Relaxed structures from a DFT study of interstitial C near the interface of SiO2 on 4H-SiC(1-100)

They can include metastable forms and reference structures, such as a clean host or a free molecule. Learned potentials proposed many of the starting structures, and made any amorphous part.

A periodic cell (C81H4O69Si112, charge +3, net moment 1 μB), relaxed in r2SCAN:
266
Lattice="12.3112 0 0 0 10.0772 0 -0.1149 0.7693 25.09" pbc="T T T"
Si 7.603 5.126 0.147
C 7.791 7.038 0.137
C 4.61 7.181 0.14
Si 4.514 5.265 0.153
C 1.469 7.172 0.223
H 3.025 10.023 0.16
Si 10.717 5.1 0.317
Si 1.464 5.28 0.288
C 10.714 6.999 0.326
C 6.062 4.569 1.04
Si 12.275 2.642 1.139
Si 6.079 2.682 1.125
Si 3.012 2.775 1.101
C 9.127 4.527 1.12
Si 3.042 7.758 1.119
Si 6.138 7.78 1.07
C 6.16 9.649 1.149
Si 9.162 2.68 1.217
C 12.276 4.531 1.152
C 3.02 4.67 1.17
Si 9.194 7.789 1.221
Si 12.274 7.771 1.181
C 3.03 9.623 1.185
C 12.213 9.636 1.178
C 9.178 9.653 1.168
Si 1.483 0.191 2.025
Si 4.575 0.199 2.011
C 1.51 2.082 2.013
C 4.536 2.094 1.995
Si 7.645 0.189 2.087
Si 10.71 0.188 2.089
C 7.614 2.079 2.067
C 10.723 2.077 2.064
Si 3.023 5.243 2.927
Si 6.09 5.207 2.861
Si 9.151 5.202 2.904
Si 12.249 5.194 2.922
C 3.035 7.132 2.909
C 6.134 7.109 2.85
C 9.182 7.103 2.937
C 12.256 7.096 2.93
Si 1.487 2.699 3.792
Si 4.551 2.701 3.784
Si 7.63 2.7 3.825
Si 10.716 2.699 3.825
C 1.477 4.589 3.807
C 4.566 4.593 3.794
C 7.616 4.59 3.804
C 10.695 4.588 3.806
Si 1.493 7.744 3.809
Si 4.581 7.748 3.775
Si 7.638 7.735 3.817
Si 10.727 7.734 3.834
C 1.479 9.629 3.809
C 4.579 9.633 3.798
C 7.65 9.618 3.845
C 10.713 9.618 3.847
Si 3.027 0.174 4.682
Si 6.104 0.18 4.704
Si 9.182 0.181 4.732
Si 12.259 0.181 4.71
C 3.02 2.068 4.681
C 6.091 2.075 4.692
C 9.176 2.078 4.72
C 12.258 2.076 4.698
Si 1.454 5.22 5.564
Si 4.559 5.22 5.565
Si 7.623 5.22 5.589
Si 10.694 5.221 5.584
C 1.485 7.113 5.598
C 4.578 7.114 5.569
C 7.642 7.11 5.595
C 10.716 7.112 5.606
Si 3.005 2.687 6.441
C 2.996 4.58 6.427
Si 6.104 2.695 6.455
Si 9.179 2.703 6.493
Si 12.243 2.7 6.465
C 6.076 4.584 6.492
C 9.161 4.593 6.494
C 12.229 4.59 6.474
Si 3.038 7.733 6.467
Si 6.11 7.732 6.475
Si 9.182 7.744 6.49
Si 12.255 7.74 6.49
C 3.024 9.617 6.473
C 6.115 9.619 6.486
C 9.188 9.631 6.507
C 12.256 9.625 6.49
C 4.561 2.049 7.303
C 1.468 2.069 7.345
Si 4.569 10.229 7.343
C 7.634 2.085 7.373
C 10.724 2.086 7.394
Si 1.482 10.25 7.361
Si 7.651 10.265 7.377
Si 10.729 10.265 7.391
Si 2.909 5.205 8.164
Si 12.195 5.223 8.245
Si 6.08 5.213 8.263
Si 9.162 5.236 8.27
C 3.051 7.092 8.274
C 6.124 7.101 8.27
C 9.188 7.127 8.276
C 12.252 7.113 8.283
Si 4.541 2.595 9.046
Si 1.44 2.68 9.105
Si 7.643 2.718 9.143
C 4.409 4.519 9.073
C 1.419 4.576 9.114
Si 1.495 7.735 9.14
C 1.482 9.614 9.149
C 4.589 9.611 9.14
Si 10.724 2.711 9.177
C 7.607 4.609 9.173
C 10.684 4.606 9.199
Si 4.622 7.722 9.157
Si 7.666 7.76 9.165
Si 10.716 7.756 9.182
C 7.66 9.647 9.16
C 10.74 9.64 9.176
C 3.01 2.006 9.893
C 6.077 2.13 10.005
C 9.176 2.083 10.032
Si 3.032 10.199 9.999
Si 6.126 10.299 10.014
C -0.038 2.093 10.105
Si -0.04 10.266 10.083
Si 9.209 10.277 10.058
C 4.152 4.734 10.445
Si 1.403 5.255 10.853
Si 7.716 5.276 10.923
C 1.539 7.131 10.937
Si 10.731 5.269 10.992
C 7.698 7.175 10.967
C 10.725 7.159 10.995
C 4.73 7.265 11.043
C 3.101 4.58 11.474
Si 3.042 2.603 11.586
Si 5.049 5.572 11.667
Si 6.098 2.714 11.801
Si 9.241 2.689 11.798
C 9.195 4.568 11.819
Si -0.025 7.778 11.82
Si 3.102 7.771 11.799
C 3.072 9.614 11.806
C 6.173 9.779 11.799
Si -0.021 2.759 11.915
C -0.047 4.651 11.895
Si 9.209 7.837 11.904
Si 6.263 7.957 11.887
C -0.01 9.636 11.884
C 9.241 9.706 11.854
C 6.427 4.569 12.149
C 4.513 2.127 12.609
C 1.613 2.082 12.656
C 7.659 2.137 12.69
C 10.754 2.095 12.727
Si 1.558 10.238 12.709
Si 4.6 10.31 12.682
Si 7.705 10.36 12.721
Si 10.78 10.3 12.811
O 8.942 4.89 13.239
O 3.302 6.971 13.25
O -0.051 7.103 13.312
Si 3.051 5.387 13.432
O 6.404 7.553 13.493
O 8.986 7.554 13.525
Si 0.07 5.501 13.584
Si 7.437 4.408 13.737
H 10.683 2.491 13.75
O 2.115 2.544 13.955
O 7.483 2.784 13.997
O 1.599 5.186 14.019
H 4.625 9.85 14.083
Si 3.751 2.775 14.153
O 1.741 9.73 14.225
O 7.657 9.735 14.224
O 4.032 4.415 14.258
Si 7.698 8.107 14.395
O 10.844 9.825 14.366
O 11.438 5.063 14.795
O 6.855 5.124 15.018
O 4.213 2.102 15.503
O 2.809 7.745 15.731
Si 1.773 9.004 15.681
O 0.253 8.506 15.944
Si 11.213 9.411 15.904
O 7.681 7.797 15.97
O 11.024 3.084 16.449
Si 11.322 4.671 16.371
O 5.078 6.415 16.408
Si 6.144 5.193 16.487
O 9.972 8.685 16.594
O 2.292 10.11 16.749
O 11.565 0.614 16.793
Si 4.002 7.536 16.836
Si 4.199 2.857 16.95
O 5.496 3.793 16.961
O 10.055 5.429 17.01
O 2.953 3.885 17.062
O 0.432 4.946 17.135
O 4.631 9.038 17.095
Si 8.548 8.354 17.279
Si 11.715 2.034 17.475
O 7.344 5.347 17.505
O 0.951 2.441 17.705
Si 3.592 10.156 17.738
Si 1.533 3.948 17.829
O 4.167 1.585 17.949
O 7.78 9.632 17.963
Si 8.826 5.548 18.07
O 3.269 7.099 18.216
O 8.779 7.164 18.387
O 11.044 2.13 18.931
O 8.991 4.363 19.18
O 3.176 9.588 19.195
O 1.821 4.357 19.359
Si 8.027 10.21 19.494
Si 3.331 8.009 19.563
O 9.603 9.797 19.604
O 7.905 1.788 19.763
O 4.813 7.782 20.155
Si 8.594 3.229 20.312
O 11.696 8.141 20.317
Si 11.299 2.145 20.533
O 2.087 7.595 20.483
O 7.029 9.316 20.473
Si 10.694 9.369 20.709
Si 1.21 4.334 20.855
O 0.219 3.069 21.002
O 11.562 10.7 21.041
O 9.919 2.754 21.12
O 0.382 5.723 21.061
Si 0.603 7.328 21.056
Si 6.117 8.07 21.053
O 6.942 6.675 21.22
O 7.779 4.154 21.411
O 2.446 4.138 21.921
O 9.694 8.964 21.92
Si 7.782 5.615 22.122
O 9.232 6.393 22.336
O 5.523 8.336 22.537
O 0.57 7.894 22.57
Si 9.364 7.863 22.999
O 2.928 8.927 23.1
Si 2.737 4.495 23.463
Si 1.393 8.783 23.617
Si 4.47 8.918 23.587
O 4.085 5.41 23.741
O 7.292 5.446 23.679
O 0.764 10.298 23.681
O 4.936 10.488 23.735
O 7.627 0.878 23.846
O 10.477 0.856 23.876
O 1.448 5.408 23.887
O 8.015 8.242 23.908
H 10.656 5.463 23.994
O 10.581 8.141 24.067
Si 11.969 1.035 24.538
Si 6.151 1.112 24.531
Si 9.052 1.202 24.572
O 2.848 3.252 24.552
O 5.948 2.719 24.739
O 12.194 2.652 24.751
O 9.055 2.819 24.805

A periodic cell (C81H4O69Si112, charge +4), relaxed in r2SCAN:
266
Lattice="12.3112 0 0 0 10.0772 0 -0.1149 0.7693 25.09" pbc="T T T"
Si 7.608 5.096 0.121
Si 4.514 5.26 0.146
C 7.866 7.006 0.077
C 4.626 7.179 0.135
C 1.461 7.171 0.217
H 3.025 10.025 0.156
Si 10.711 5.068 0.299
Si 1.465 5.277 0.281
C 10.694 6.971 0.286
C 6.067 4.572 1.034
Si 12.274 2.64 1.135
Si 6.08 2.68 1.124
Si 3.011 2.777 1.093
C 9.127 4.52 1.119
C 12.275 4.533 1.147
Si 3.035 7.763 1.127
Si 6.104 7.8 1.112
C 6.165 9.653 1.148
Si 9.16 2.671 1.22
C 3.022 4.673 1.168
Si 9.186 7.823 1.247
Si 12.278 7.784 1.192
C 3.031 9.626 1.18
C 12.21 9.639 1.174
C 9.18 9.664 1.166
Si 1.482 0.195 2.028
Si 4.568 0.205 2.018
C 1.51 2.085 2.01
C 4.536 2.098 1.993
Si 7.643 0.198 2.098
Si 10.714 0.196 2.097
C 7.612 2.08 2.069
C 10.725 2.08 2.064
Si 3.021 5.244 2.927
Si 6.09 5.206 2.862
Si 9.148 5.199 2.903
Si 12.245 5.195 2.921
C 3.034 7.135 2.908
C 6.135 7.11 2.858
C 9.178 7.103 2.93
C 12.249 7.097 2.925
Si 1.486 2.702 3.794
Si 4.55 2.704 3.788
Si 7.629 2.703 3.831
Si 10.715 2.702 3.829
C 1.475 4.593 3.804
C 4.566 4.596 3.792
C 7.615 4.593 3.803
C 10.693 4.592 3.804
Si 1.491 7.749 3.816
Si 7.634 7.742 3.834
Si 10.727 7.74 3.846
Si 4.571 7.754 3.791
C 1.478 9.632 3.807
C 4.579 9.637 3.797
C 7.651 9.621 3.847
C 10.712 9.621 3.848
Si 3.024 0.18 4.69
Si 6.102 0.185 4.714
Si 9.182 0.186 4.742
Si 12.259 0.185 4.718
C 3.019 2.072 4.681
C 6.09 2.078 4.693
C 9.175 2.081 4.721
C 12.258 2.08 4.698
Si 1.451 5.222 5.568
Si 4.558 5.222 5.57
Si 7.622 5.221 5.596
Si 10.691 5.224 5.59
C 1.482 7.116 5.595
C 4.576 7.117 5.572
C 7.642 7.112 5.598
C 10.713 7.114 5.607
Si 3.004 2.69 6.447
C 2.995 4.583 6.426
Si 6.102 2.698 6.462
Si 9.179 2.707 6.5
Si 12.242 2.703 6.471
C 6.075 4.587 6.492
C 9.16 4.596 6.495
C 12.227 4.593 6.473
Si 3.035 7.736 6.475
Si 6.107 7.736 6.484
Si 9.181 7.748 6.501
Si 12.253 7.743 6.497
C 3.023 9.62 6.473
C 6.114 9.622 6.487
C 9.188 9.634 6.509
C 12.256 9.628 6.491
C 1.467 2.072 7.346
C 4.559 2.052 7.305
C 7.633 2.088 7.375
C 10.723 2.089 7.395
Si 4.567 10.232 7.35
Si 1.48 10.254 7.368
Si 7.65 10.269 7.385
Si 10.728 10.268 7.399
Si 2.909 5.208 8.169
Si 6.079 5.215 8.27
Si 9.161 5.239 8.278
Si 12.194 5.226 8.251
C 3.049 7.095 8.274
C 6.123 7.104 8.271
C 9.187 7.13 8.278
C 12.251 7.115 8.283
Si 4.54 2.599 9.053
Si 1.44 2.683 9.111
Si 7.642 2.721 9.15
C 4.408 4.521 9.073
C 1.419 4.579 9.114
Si 1.494 7.739 9.146
C 4.588 9.613 9.142
Si 10.723 2.714 9.184
C 7.606 4.611 9.175
C 10.684 4.608 9.201
Si 4.621 7.724 9.163
Si 7.665 7.763 9.171
Si 10.715 7.759 9.189
C 1.481 9.617 9.15
C 7.659 9.65 9.162
C 10.74 9.643 9.178
C 3.009 2.008 9.895
C 6.076 2.132 10.007
C 9.175 2.086 10.034
Si 3.032 10.202 10.005
Si 6.125 10.302 10.02
C -0.038 2.096 10.107
Si -0.041 10.269 10.09
Si 9.208 10.28 10.064
C 4.151 4.737 10.447
Si 1.403 5.257 10.858
Si 7.713 5.279 10.93
C 1.538 7.133 10.939
Si 10.73 5.271 10.997
C 7.697 7.177 10.968
C 10.725 7.162 10.996
C 4.728 7.265 11.042
C 3.103 4.584 11.474
Si 3.042 2.605 11.59
Si 5.042 5.573 11.675
Si 6.097 2.716 11.807
Si 9.241 2.691 11.804
C 9.194 4.571 11.822
Si -0.026 7.782 11.823
Si 3.101 7.774 11.802
C 3.072 9.617 11.808
C 6.171 9.78 11.801
Si -0.021 2.762 11.921
C -0.046 4.654 11.896
Si 9.208 7.84 11.907
Si 6.261 7.958 11.888
C -0.01 9.64 11.887
C 9.24 9.708 11.856
C 6.425 4.572 12.152
C 4.512 2.129 12.613
C 1.612 2.086 12.66
C 7.658 2.137 12.694
C 10.754 2.097 12.73
Si 1.558 10.241 12.715
Si 4.599 10.311 12.688
Si 7.703 10.36 12.727
Si 10.78 10.303 12.816
O 8.939 4.89 13.242
O 3.307 6.973 13.252
O -0.052 7.106 13.313
Si 3.051 5.391 13.445
O 6.401 7.55 13.491
O 8.984 7.552 13.524
Si 0.069 5.504 13.586
Si 7.435 4.409 13.743
H 10.683 2.493 13.754
O 2.113 2.549 13.958
O 7.481 2.784 13.999
O 1.596 5.19 14.023
H 4.624 9.849 14.088
Si 3.75 2.776 14.159
O 1.744 9.729 14.228
O 7.654 9.73 14.226
O 4.032 4.417 14.264
Si 7.696 8.101 14.394
O 10.845 9.827 14.369
O 11.432 5.061 14.789
O 6.851 5.124 15.021
O 4.213 2.099 15.506
O 2.808 7.742 15.737
Si 1.773 9.001 15.685
O 0.252 8.503 15.944
Si 11.212 9.407 15.906
O 7.677 7.785 15.968
O 11.025 3.077 16.439
Si 11.32 4.666 16.363
O 5.076 6.412 16.417
Si 6.141 5.189 16.491
O 9.971 8.673 16.587
O 11.556 0.604 16.807
Si 4.001 7.533 16.842
O 2.29 10.107 16.754
Si 4.2 2.854 16.953
O 5.497 3.789 16.965
O 10.053 5.422 17.005
O 2.954 3.884 17.062
O 0.43 4.942 17.127
O 4.629 9.035 17.105
Si 8.548 8.341 17.271
Si 11.715 2.031 17.468
O 7.343 5.342 17.51
O 0.951 2.437 17.7
Si 3.589 10.156 17.741
Si 1.53 3.945 17.82
O 4.165 1.583 17.954
O 7.778 9.62 17.954
Si 8.827 5.543 18.064
O 3.269 7.096 18.226
O 8.782 7.158 18.387
O 11.044 2.143 18.927
O 8.997 4.36 19.179
O 3.174 9.589 19.202
O 1.81 4.357 19.353
Si 8.031 10.204 19.475
Si 3.333 8.012 19.565
O 9.611 9.798 19.587
O 7.906 1.779 19.744
O 4.813 7.787 20.17
Si 8.595 3.214 20.291
O 11.715 8.142 20.294
Si 11.299 2.151 20.525
O 2.102 7.595 20.506
O 7.047 9.311 20.474
Si 10.715 9.374 20.672
Si 1.207 4.335 20.846
O 0.211 3.075 21.014
Si 0.611 7.328 21.047
Si 6.126 8.073 21.044
O 11.572 10.703 21.029
O 9.911 2.742 21.118
O 0.384 5.726 21.068
O 6.949 6.674 21.219
O 7.764 4.129 21.393
O 2.447 4.138 21.913
O 9.726 8.95 21.896
Si 7.774 5.587 22.093
O 9.238 6.356 22.312
O 5.556 8.342 22.546
O 0.551 7.9 22.569
Si 9.385 7.829 22.933
O 2.936 8.911 23.101
Si 2.738 4.494 23.45
Si 1.395 8.784 23.602
Si 4.481 8.92 23.574
O 4.086 5.413 23.735
O 7.297 5.424 23.658
O 0.772 10.3 23.682
O 4.931 10.492 23.737
O 7.628 0.864 23.846
O 10.478 0.846 23.874
O 1.451 5.411 23.881
O 8.06 8.231 23.905
H 10.651 5.432 23.977
O 10.552 8.133 24.07
Si 11.972 1.038 24.529
Si 6.151 1.114 24.523
O 2.849 3.256 24.547
Si 9.053 1.204 24.561
O 5.955 2.719 24.737
O 12.19 2.654 24.747
O 9.053 2.818 24.802

A periodic cell (C81H4O69Si112, charge +2), relaxed in r2SCAN:
266
Lattice="12.3112 0 0 0 10.0772 0 -0.1149 0.7693 25.09" pbc="T T T"
Si 4.53 5.295 0.144
C 4.606 7.208 0.126
H 3.035 10.05 0.15
Si 7.624 5.182 0.161
C 7.761 7.087 0.175
C 1.49 7.199 0.208
Si 10.749 5.159 0.321
Si 1.48 5.308 0.282
C 10.743 7.052 0.346
C 6.075 4.595 1.032
Si 6.162 7.792 1.018
Si 6.096 2.711 1.112
Si 12.294 2.669 1.135
Si 3.028 2.801 1.099
C 9.153 4.559 1.108
Si 3.055 7.781 1.093
C 6.167 9.674 1.135
Si 9.184 2.716 1.202
C 12.3 4.554 1.15
C 3.035 4.694 1.161
Si 9.213 7.778 1.165
Si 12.282 7.778 1.151
C 3.043 9.65 1.174
C 9.192 9.673 1.155
C 12.234 9.656 1.17
Si 1.497 0.214 2.011
Si 4.593 0.224 1.991
C 1.528 2.106 2.013
C 4.552 2.121 1.988
Si 7.664 0.209 2.059
Si 10.722 0.205 2.067
C 7.632 2.106 2.051
C 10.741 2.1 2.057
Si 6.108 5.239 2.843
C 6.145 7.138 2.828
Si 9.177 5.233 2.885
Si 12.277 5.221 2.914
Si 3.041 5.272 2.915
C 9.204 7.129 2.924
C 12.281 7.122 2.919
C 3.05 7.16 2.893
Si 4.599 7.775 3.746
Si 1.51 2.727 3.79
Si 4.569 2.731 3.772
Si 7.648 2.728 3.804
Si 10.737 2.724 3.812
C 1.503 4.616 3.812
C 4.583 4.622 3.783
C 7.641 4.615 3.78
C 10.721 4.611 3.797
Si 1.508 7.77 3.788
Si 7.66 7.758 3.776
Si 10.743 7.753 3.804
C 7.665 9.646 3.826
C 10.731 9.642 3.835
C 1.497 9.656 3.801
C 4.593 9.663 3.783
Si 3.045 0.207 4.667
Si 6.121 0.21 4.677
Si 9.198 0.203 4.707
Si 12.276 0.205 4.694
C 3.044 2.102 4.687
C 6.109 2.104 4.682
C 9.193 2.101 4.71
C 12.278 2.102 4.696
Si 4.579 5.252 5.545
Si 7.652 5.25 5.55
C 4.59 7.148 5.549
Si 1.487 5.249 5.57
Si 10.727 5.247 5.565
C 1.5 7.143 5.583
C 7.66 7.141 5.567
C 10.736 7.137 5.59
Si 3.035 2.726 6.448
Si 6.118 2.729 6.441
C 3.032 4.616 6.448
C 6.116 4.617 6.446
Si 3.046 7.771 6.441
Si 6.125 7.773 6.432
Si 9.2 2.724 6.476
Si 12.269 2.727 6.46
C 9.19 4.615 6.468
C 12.254 4.616 6.478
Si 9.198 7.768 6.457
Si 12.27 7.765 6.471
C 3.042 9.658 6.461
C 6.125 9.658 6.465
C 9.202 9.655 6.493
C 12.273 9.651 6.482
C 1.492 2.101 7.349
C 4.59 2.105 7.336
Si 1.499 10.284 7.349
Si 4.583 10.289 7.325
C 7.648 2.107 7.368
C 10.742 2.106 7.389
Si 7.661 10.288 7.35
Si 10.744 10.284 7.373
Si 12.243 5.246 8.25
Si 3.002 5.252 8.197
Si 6.106 5.263 8.189
Si 9.209 5.256 8.227
C 3.045 7.146 8.243
C 6.13 7.148 8.223
C 9.196 7.145 8.253
C 12.259 7.137 8.269
Si 1.475 2.718 9.109
Si 4.574 2.725 9.082
Si 7.667 2.722 9.131
C 1.468 4.61 9.127
C 4.559 4.617 9.069
C 7.641 4.618 9.107
Si 1.495 7.766 9.127
Si 4.604 7.784 9.09
Si 7.658 7.781 9.112
C 1.495 9.651 9.142
C 4.591 9.662 9.111
C 7.667 9.662 9.146
Si 10.751 2.723 9.167
C 10.706 4.618 9.203
Si 10.722 7.765 9.162
C 10.75 9.652 9.166
C 3.044 2.072 9.923
C 6.115 2.127 10.045
C 9.193 2.085 10.023
Si 3.046 10.252 9.993
Si 6.119 10.272 10
Si 9.217 10.274 10.036
C -0.019 2.114 10.105
Si -0.027 10.284 10.071
Si 4.416 5.328 10.75
Si 7.76 5.332 10.782
Si 1.435 5.252 10.892
C 1.495 7.141 10.916
C 4.624 7.168 10.886
C 7.667 7.166 10.926
Si 10.723 5.259 11.006
C 10.7 7.147 10.981
Si 3.018 2.713 11.617
C 5.995 4.781 11.629
C 3.003 4.61 11.718
Si 9.227 2.654 11.781
C 9.094 4.535 11.824
Si 3.068 7.735 11.757
Si -0.044 7.771 11.807
Si 6.149 7.799 11.845
C 3.058 9.595 11.782
C 6.125 9.68 11.782
C 9.233 9.676 11.834
Si 6.064 2.476 11.862
Si -0.02 2.76 11.92
C 12.246 4.653 11.93
Si 9.192 7.814 11.879
C -0.021 9.635 11.871
C 1.605 2.067 12.666
C 4.475 2.078 12.652
C 7.678 2.053 12.736
C 10.736 2.085 12.715
Si 1.554 10.231 12.697
Si 4.556 10.245 12.69
Si 7.679 10.247 12.687
C 6.306 4.384 12.777
Si 10.776 10.287 12.793
O 8.827 4.83 13.249
O 3.287 6.959 13.2
O 12.218 7.106 13.306
Si 2.985 5.376 13.433
O 6.382 7.425 13.46
O 8.963 7.494 13.491
Si 0.063 5.512 13.629
H 10.669 2.465 13.744
O 2.096 2.551 13.972
O 7.704 2.528 14.134
Si 7.595 4.147 14.086
H 4.608 9.785 14.091
Si 3.725 2.803 14.182
O 1.564 5.264 14.174
O 7.612 9.644 14.193
O 1.745 9.701 14.208
O 4.032 4.436 14.272
Si 7.661 8.015 14.365
O 10.844 9.826 14.351
O 11.365 5.063 14.798
O 7.073 4.904 15.348
O 4.231 2.141 15.527
O 2.82 7.714 15.718
Si 1.778 8.968 15.656
O 0.252 8.484 15.922
Si 11.214 9.392 15.883
O 7.68 7.733 15.953
O 10.98 3.044 16.432
Si 11.243 4.641 16.369
O 5.107 6.379 16.39
O 9.965 8.649 16.534
Si 6.135 5.158 16.684
O 2.284 10.075 16.729
O 11.541 0.582 16.802
Si 4.014 7.502 16.818
Si 4.143 2.85 16.995
O 9.92 5.348 16.969
O 5.444 3.777 17.128
O 2.896 3.88 17.057
O 4.628 9.012 17.081
O 0.338 4.926 17.162
Si 8.557 8.331 17.254
Si 11.683 2.009 17.472
O 0.919 2.426 17.677
Si 3.571 10.114 17.731
Si 1.474 3.942 17.83
O 7.227 5.412 17.799
O 7.801 9.616 17.937
O 4.104 1.555 17.961
Si 8.799 5.543 18.143
O 3.296 7.045 18.195
O 8.841 7.17 18.379
O 11.035 2.128 18.935
O 9.041 4.345 19.216
O 3.159 9.529 19.179
O 1.781 4.342 19.355
Si 8.044 10.192 19.483
Si 3.344 7.952 19.552
O 9.62 9.782 19.581
O 7.922 1.777 19.763
O 4.836 7.749 20.122
O 11.703 8.117 20.303
Si 8.607 3.215 20.351
O 2.095 7.519 20.448
O 7.031 9.3 20.439
Si 11.304 2.118 20.541
Si 10.695 9.343 20.707
Si 1.199 4.324 20.869
O 0.221 3.046 21.009
Si 6.127 8.054 21.046
O 11.583 10.671 21.015
O 9.928 2.715 21.146
O 0.363 5.706 21.072
Si 0.608 7.31 21.052
O 6.954 6.664 21.216
O 7.808 4.162 21.435
O 2.447 4.144 21.919
O 9.683 8.965 21.902
Si 7.813 5.637 22.149
O 9.25 6.419 22.342
O 0.616 7.911 22.54
O 5.498 8.344 22.502
Si 9.38 7.895 23.04
O 2.936 8.971 23.079
Si 2.748 4.513 23.464
Si 1.404 8.806 23.608
Si 4.474 8.939 23.577
O 4.097 5.427 23.731
O 7.308 5.47 23.695
O 0.771 10.32 23.663
O 4.963 10.505 23.71
O 7.644 0.916 23.833
O 10.493 0.884 23.863
O 1.461 5.428 23.879
O 8.003 8.255 23.875
H 10.692 5.501 24.006
O 10.656 8.142 24.02
Si 6.167 1.135 24.523
Si 11.982 1.054 24.535
O 2.86 3.271 24.549
Si 9.068 1.224 24.569
O -0.095 2.673 24.748
O 5.955 2.744 24.727
O 9.078 2.845 24.794
